Relaxed structures: Cmcm ZrSi(111) on Pnma YF3(010)

2 cells of ZrSi(111) on 2 of YF3(010), with [11-2] along [100]; the film is strained by +3.3% and −2.0% in the plane and +0.2% along its normal. The learned potential PET-MAD placed the film on the substrate, for up to three pairs of terminations. DFT then relaxed up to 6 Å on each side of the interface, with the rest of the substrate held and the rest of the film rigid, and the same atoms of each slab alone.

The interface (72 F, 20 Si, 24 Y and 20 Zr atoms), relaxed in r2SCAN+rVV10:
136
Lattice="0 6.3697 0 -8.6792 0 0 0 0 46.08" pbc="T T F"
F -4.939 1.006 6.665
F -0.599 1.006 6.665
F -5.91 4.191 6.665
F -1.571 4.191 6.665
F -6.954 0.131 7.89
F -2.614 0.131 7.89
Y -6.168 2.375 7.934
Y -1.828 2.375 7.934
F -8.231 3.318 7.89
F -3.891 3.318 7.89
Y -4.68 5.559 7.933
Y -0.341 5.559 7.933
F -4.889 1.052 9.25
F -0.55 1.052 9.25
F -5.959 4.237 9.251
F -1.619 4.237 9.251
F -7.028 2.14 10.084
F -2.689 2.14 10.084
F -8.159 5.327 10.084
F -3.819 5.327 10.084
Y -8.407 0.836 11.377
Y -4.067 0.836 11.377
F -4.709 3.051 11.385
F -0.369 3.051 11.385
Y -6.786 4.021 11.377
Y -2.446 4.021 11.377
F -6.138 6.234 11.386
F -1.799 6.234 11.386
F -7.02 2.127 12.665
F -2.68 2.127 12.665
F -8.169 5.311 12.665
F -3.829 5.311 12.665
F -4.85 1.058 13.527
F -0.511 1.058 13.527
F -5.999 4.243 13.527
F -1.659 4.243 13.527
F -6.879 0.134 14.805
F -2.539 0.134 14.805
Y -6.238 2.351 14.805
Y -1.898 2.351 14.805
F -8.31 3.319 14.805
F -3.97 3.319 14.805
Y -4.611 5.535 14.805
Y -0.272 5.535 14.805
F -4.85 1.058 16.082
F -0.511 1.058 16.082
F -5.999 4.243 16.082
F -1.659 4.243 16.082
F -7.02 2.127 16.945
F -2.68 2.127 16.945
F -8.169 5.311 16.945
F -3.829 5.311 16.945
Y -8.408 0.834 18.222
Y -4.068 0.834 18.222
F -4.709 3.051 18.222
F -0.369 3.051 18.222
Y -6.781 4.019 18.222
Y -2.441 4.019 18.222
F -6.14 6.236 18.222
F -1.801 6.236 18.222
F -7.02 2.127 19.5
F -2.68 2.127 19.5
F -8.169 5.311 19.5
F -3.829 5.311 19.5
F -4.85 1.058 20.362
F -0.511 1.058 20.362
F -5.999 4.243 20.362
F -1.659 4.243 20.362
F -6.88 0.145 21.634
F -2.54 0.134 21.649
Y -1.884 2.347 21.625
F -8.308 3.33 21.629
Y -4.621 5.535 21.635
Y -6.247 2.361 21.658
F -3.965 3.325 21.654
Y -0.264 5.545 21.651
F -4.86 1.056 22.921
F -0.493 1.069 22.911
F -1.643 4.229 22.917
F -6.017 4.263 22.913
F -7.054 2.141 23.804
F -2.681 2.121 23.761
F -8.136 5.325 23.801
F -3.824 5.32 23.786
F -4.765 3.096 24.941
F -1.74 6.25 24.935
Y -4.055 0.859 25.028
Y -2.446 3.996 25.015
Y -8.424 0.81 25.117
F -0.421 3.042 25.144
Y -6.783 4.039 25.107
F -6.055 6.232 25.138
F -7.002 2.111 26.301
F -2.972 2.256 26.328
F -8.127 5.325 26.359
F -3.481 5.457 26.352
Si -1.05 1.05 28.215
Si -5.427 4.22 28.241
Zr -7.191 2.219 28.491
Zr -2.884 5.439 28.52
Si -5.47 0.17 28.938
Si -1.132 3.37 28.9
Zr -8.009 5.402 28.929
Zr -3.659 2.25 28.988
Si -3.727 0.059 30.831
Si -8.07 3.244 30.823
Zr -1.135 1.139 30.972
Zr -5.491 4.315 30.976
Zr -6.312 1.18 31.508
Zr -1.971 4.365 31.504
Si -3.769 2.296 31.696
Si -8.105 5.48 31.677
Si -1.979 2.155 33.378
Si -6.319 5.34 33.378
Zr -3.755 0.065 33.552
Zr -8.095 3.249 33.552
Zr -0.262 0.115 34.081
Zr -4.601 3.3 34.081
Si -6.376 1.207 34.255
Si -2.037 4.392 34.255
Si -4.613 1.051 35.934
Si -0.273 4.236 35.934
Zr -2.066 2.169 36.129
Zr -6.406 5.354 36.129
Zr -7.262 2.193 36.65
Zr -2.922 5.378 36.65
Si -0.344 0.105 36.797
Si -4.683 3.29 36.797
Zr -4.748 1.081 38.613
Zr -0.408 4.266 38.613
Si -2.962 3.182 38.718
Si -7.302 6.367 38.718
Zr -1.217 1.096 39.093
Zr -5.556 4.281 39.093
Si -7.346 2.285 39.463
Si -3.006 5.47 39.463

The strained slab of Cmcm ZrSi(111) alone (20 Si and 20 Zr atoms), relaxed in r2SCAN+rVV10:
40
Lattice="0 6.3697 0 -8.6792 0 0 0 0 25.6" pbc="T T F"
Si -1.06 1.088 7.152
Si -5.399 4.273 7.152
Zr -7.198 2.286 7.505
Zr -2.859 5.471 7.505
Si -5.471 0.206 7.88
Si -1.131 3.391 7.88
Zr -3.672 2.278 8.004
Zr -8.012 5.463 8.004
Si -3.734 0.085 9.808
Si -8.074 3.269 9.808
Zr -1.151 1.169 9.956
Zr -5.491 4.354 9.956
Zr -6.329 1.211 10.483
Zr -1.989 4.396 10.483
Si -3.783 2.321 10.686
Si -8.123 5.506 10.686
Si -2.001 2.175 12.362
Si -6.34 5.359 12.362
Zr -3.777 0.084 12.537
Zr -8.117 3.269 12.537
Zr -0.283 0.135 13.065
Zr -4.623 3.32 13.065
Si -6.398 1.227 13.239
Si -2.058 4.412 13.239
Si -4.634 1.071 14.918
Si -0.295 4.256 14.918
Zr -2.088 2.189 15.114
Zr -6.427 5.373 15.114
Zr -7.284 2.213 15.634
Zr -2.944 5.398 15.634
Si -0.365 0.125 15.782
Si -4.705 3.31 15.782
Zr -4.769 1.101 17.597
Zr -0.429 4.286 17.597
Si -7.323 0.017 17.702
Si -2.983 3.202 17.702
Zr -1.238 1.115 18.077
Zr -5.578 4.3 18.077
Si -7.367 2.304 18.447
Si -3.028 5.489 18.447
